Relaxed crystal structures

Ag2Cu2TeO6 (C2/m), relaxed in r2SCAN:
{"group": "C2/m", "cell": {"a": 5.611, "b": 8.769, "c": 6.166, "beta": 83.69}, "sites": [["Ag", "4g", 0, 0.172, 0], ["Cu", "4h", 0, 0.3359, 0.5], ["Te", "2c", 0, 0, 0.5], ["O", "4i", 0.2973, 0, 0.6394], ["O", "8j", 0.1328, 0.1644, 0.3132]]}

MnThGeO6 (P312), relaxed in r2SCAN:
{"group": "P312", "cell": {"a": 4.96, "c": 5.012}, "sites": [["Th", "1a", 0, 0, 0], ["Mn", "1d", "1/3", "2/3", 0.5], ["Ge", "1f", "2/3", "1/3", 0.5], ["O", "6l", 0.3712, 1.0007, 0.2895]]}

PbZnTeO6 (P321), relaxed in r2SCAN:
{"group": "P321", "cell": {"a": 8.831, "c": 4.803}, "sites": [["Pb", "3e", 0.367, 0, 0], ["Zn", "3f", 0.7105, 0, 0.5], ["Te", "1a", 0, 0, 0], ["Te", "2d", "1/3", "2/3", 0.5078], ["O", "6g", 0.1159, 0.9076, 0.7752], ["O", "6g", 0.4087, 0.5352, 0.7337], ["O", "6g", 0.232, 0.7755, 0.2877]]}

PbMgTeO6 (P321), relaxed in r2SCAN:
{"group": "P321", "cell": {"a": 8.819, "c": 4.787}, "sites": [["Pb", "3e", 0.3653, 0, 0], ["Mg", "3f", 0.7055, 0, 0.5], ["Te", "1a", 0, 0, 0], ["Te", "2d", "1/3", "2/3", 0.5069], ["O", "6g", 0.1148, 0.9067, 0.7747], ["O", "6g", 0.4093, 0.535, 0.7321], ["O", "6g", 0.2317, 0.7755, 0.288]]}

PbCdTeO6 (P321), relaxed in r2SCAN:
{"group": "P321", "cell": {"a": 9.068, "c": 5.026}, "sites": [["Cd", "3e", 0.3776, 0, 0], ["Pb", "3f", 0.7064, 0, 0.5], ["Te", "1a", 0, 0, 0], ["Te", "2d", "1/3", "2/3", 0.5087], ["O", "6g", 0.1138, 0.9126, 0.782], ["O", "6g", 0.4018, 0.5354, 0.7244], ["O", "6g", 0.2359, 0.7736, 0.2895]]}

PbMgTeO6 (P42nm), relaxed in r2SCAN:
{"group": "P4_2nm", "cell": {"a": 4.767, "c": 9.498}, "sites": [["Te", "2a", 0, 0, 0], ["Pb", "2a", 0, 0, 0.3352], ["Mg", "2a", 0, 0, 0.6656], ["O", "4c", 0.2874, 0.2874, 0.0053], ["O", "4c", 0.3182, 0.3182, 0.3429], ["O", "4c", 0.3071, 0.3071, 0.6504]]}

PbMgTeO6 (P-31c), relaxed in r2SCAN:
{"group": "P-31c", "cell": {"a": 5.185, "c": 9.112}, "sites": [["Pb", "2b", 0, 0, 0], ["Mg", "2c", "1/3", "2/3", 0.25], ["Te", "2d", "2/3", "1/3", 0.25], ["O", "12i", 0.3624, 0.0178, 0.1335]]}

PbMgTeO6 (P321), relaxed in r2SCAN:
{"group": "P321", "cell": {"a": 8.913, "c": 4.784}, "sites": [["Mg", "3e", 0.3684, 0, 0], ["Pb", "3f", 0.7006, 0, 0.5], ["Te", "1a", 0, 0, 0], ["Te", "2d", "1/3", "2/3", 0.5163], ["O", "6g", 0.1225, 0.9151, 0.7818], ["O", "6g", 0.4173, 0.5444, 0.7403], ["O", "6g", 0.2409, 0.7805, 0.2836]]}
